Relaxed structures: Fm-3m Rb2S(110) on I-42d CuGaS2(110)

2 cells of Rb2S(110) on 2 of CuGaS2(110), with [001] along [1-10]; the film is strained by −2.8% and −4.1% in the plane and +3.5% along its normal. The learned potential PET-MAD placed the film on the substrate, for up to three pairs of terminations. DFT then relaxed up to 6 Å on each side of the interface, with the rest of the substrate held and the rest of the film rigid, and the same atoms of each slab alone.

The interface (24 Cu, 24 Ga, 28 Rb and 62 S atoms), relaxed in r2SCAN+rVV10:
138
Lattice="4.3727 6.0972 0 -8.5019 6.0972 0 0 0 53.76" pbc="T T F"
S -3.189 2.337 6.637
S -5.254 8.434 6.637
S -7.486 5.406 6.961
S -1.048 5.406 6.961
Cu -1.369 3.237 7.49
Ga -5.573 6.471 7.482
Ga 0.864 6.471 7.482
Cu -3.434 9.334 7.49
Cu -6.149 8.968 8.658
Cu 0.289 8.968 8.658
S -4.242 5.25 8.836
S 2.195 5.25 8.836
Ga -2.126 6.092 8.834
Ga 4.312 6.092 8.834
S 0.088 2.283 8.869
S -1.976 8.38 8.869
S -3.174 2.287 10.703
Ga -1.013 3.061 10.713
S -7.455 5.346 10.72
S -1.018 5.346 10.72
Cu -5.294 6.093 10.698
Cu 1.143 6.093 10.698
S -5.239 8.384 10.703
Ga -3.078 9.158 10.713
Cu 0 0 12.589
S 0.029 2.285 12.591
Ga -4.251 3.049 12.589
Ga 2.186 3.049 12.589
S -4.22 5.337 12.587
S 2.218 5.337 12.587
Cu -2.065 6.097 12.589
S -2.035 8.382 12.591
S -3.187 2.288 14.466
Cu -1.032 3.049 14.464
S -1.003 5.334 14.463
Ga -5.283 6.097 14.464
Ga 1.154 6.097 14.464
S -5.252 8.385 14.466
Cu -3.097 9.146 14.464
S -3.067 11.431 14.463
Ga 0 0 16.34
S 0.031 2.288 16.339
Cu -4.251 3.049 16.34
Cu 2.186 3.049 16.34
S -4.221 5.334 16.342
S 2.216 5.334 16.342
Ga -2.065 6.097 16.34
S -2.033 8.385 16.339
Ga -1.032 3.049 18.216
S -7.438 5.337 18.218
S -1.001 5.337 18.218
Cu -5.283 6.097 18.216
Cu 1.154 6.097 18.216
S -5.254 8.382 18.214
S 1.183 8.382 18.214
Ga -3.097 9.146 18.216
Cu 0 0 20.092
S 0.029 2.285 20.094
Ga -4.251 3.049 20.092
Ga 2.186 3.049 20.092
S -4.22 5.337 20.09
S 2.218 5.337 20.09
Cu -2.065 6.097 20.092
S -2.035 8.382 20.094
S -3.187 2.288 21.969
Cu -1.032 3.049 21.968
S -1.003 5.334 21.966
Ga -5.283 6.097 21.968
Ga 1.154 6.097 21.968
S -5.252 8.385 21.969
Cu -3.097 9.146 21.968
S -3.067 11.431 21.966
Ga 0.011 0.031 23.82
S 0.026 2.307 23.809
Ga -2.065 6.13 23.811
S -2.047 8.405 23.811
S -4.204 5.329 23.864
S 2.24 5.331 23.861
Cu -6.304 9.13 23.901
Cu 0.126 9.13 23.889
Ga -1.126 3.041 25.642
S -7.327 5.338 25.649
S -0.907 5.335 25.645
Ga -3.214 9.155 25.639
S -5.334 8.339 25.835
S 1.116 8.346 25.811
Cu 1.346 6.046 25.872
Cu -5.073 6.052 25.889
Cu 3.977 6.206 26.933
Cu -2.511 6.285 26.861
S -0.095 2.277 27.499
S -2.136 8.429 27.473
Ga 2.117 2.952 27.831
S 2.244 5.215 27.814
Ga 0.088 9.117 27.781
S -4.173 5.293 27.871
Rb -0.562 5.12 29.096
Rb -6.82 4.988 29.491
S 0.241 8.33 29.865
S -6.276 8.32 29.989
Rb -1.276 1.086 30.194
Rb -3.22 7.628 30.284
Rb -3.492 3.785 32.732
Rb -5.579 9.921 32.86
S -2.353 9.871 32.913
Rb -7.471 6.911 33.011
Rb -0.992 6.908 33.05
S 2.149 6.899 33.199
Rb -1.258 2.262 35.782
Rb -5.508 5.311 35.782
S -2.259 5.353 35.784
Rb 0.991 5.396 35.782
S -6.51 8.402 35.784
Rb -3.26 8.444 35.782
Rb -3.321 3.871 38.606
Rb -1.197 6.835 38.605
Rb -7.571 6.92 38.606
S 2.053 6.878 38.608
Rb -5.448 9.884 38.605
S -2.198 9.926 38.608
Rb -1.258 2.262 41.429
Rb -5.508 5.311 41.429
S -2.259 5.353 41.431
Rb 0.991 5.396 41.429
S -6.51 8.402 41.431
Rb -3.26 8.444 41.429
Rb -3.326 3.867 44.204
Rb -1.196 6.839 44.209
Rb -7.577 6.916 44.204
Rb -5.447 9.888 44.209
S 2.048 6.878 44.349
S -2.203 9.927 44.349
S -2.263 5.349 46.901
S -6.514 8.398 46.901
Rb -1.214 2.325 47.136
Rb 0.945 5.325 47.131
Rb -5.465 5.373 47.136
Rb -3.306 8.374 47.131

The strained slab of Fm-3m Rb2S(110) alone (28 Rb and 14 S atoms), relaxed in r2SCAN+rVV10:
42
Lattice="4.3727 6.0972 0 -8.5019 6.0972 0 0 0 30.24" pbc="T T F"
Rb -1.221 2.327 6.591
Rb 0.938 5.329 6.593
Rb -5.472 5.376 6.591
Rb -3.313 8.377 6.593
S -2.27 5.351 6.826
S -6.521 8.4 6.826
S 2.043 6.878 9.379
S -2.208 9.927 9.379
Rb -3.331 3.867 9.52
Rb -1.201 6.838 9.517
Rb -7.582 6.915 9.52
Rb -5.452 9.887 9.517
Rb -1.265 2.262 12.295
Rb -5.515 5.311 12.295
S -2.266 5.353 12.297
Rb 0.984 5.396 12.295
S -6.517 8.402 12.297
Rb -3.267 8.444 12.295
Rb -3.327 3.871 15.119
Rb -1.204 6.835 15.118
Rb -7.578 6.92 15.119
S 2.046 6.878 15.121
Rb -5.455 9.884 15.118
S -2.205 9.926 15.121
Rb -1.265 2.262 17.942
Rb -5.515 5.311 17.942
S -2.266 5.353 17.944
Rb 0.984 5.396 17.942
S -6.517 8.402 17.944
Rb -3.267 8.444 17.942
Rb -3.333 3.867 20.717
Rb -1.203 6.839 20.722
Rb -7.584 6.916 20.717
Rb -5.454 9.888 20.722
S 2.041 6.878 20.862
S -2.21 9.927 20.862
S -2.27 5.349 23.414
S -6.521 8.398 23.414
Rb -1.221 2.325 23.649
Rb 0.938 5.325 23.644
Rb -5.472 5.373 23.649
Rb -3.312 8.374 23.644
